Relaxed crystal structures

KGaSi (P63/mmc), relaxed in r2SCAN+rVV10:
{"group": "P6_3/mmc", "cell": {"a": 4.14, "c": 10.739}, "sites": [["K", "2a", 0, 0, 0], ["Ga", "2c", "1/3", "2/3", 0.25], ["Si", "2d", "1/3", "2/3", 0.75]]}

KNaTe (P63/mmc), relaxed in r2SCAN+rVV10:
{"group": "P6_3/mmc", "cell": {"a": 5.3, "c": 7.995}, "sites": [["K", "2a", 0, 0, 0], ["Na", "2c", "1/3", "2/3", 0.25], ["Te", "2d", "1/3", "2/3", 0.75]]}

KMgAs (P63/mmc), relaxed in r2SCAN+rVV10:
{"group": "P6_3/mmc", "cell": {"a": 4.467, "c": 10.018}, "sites": [["K", "2a", 0, 0, 0], ["Mg", "2c", "1/3", "2/3", 0.25], ["As", "2d", "1/3", "2/3", 0.75]]}
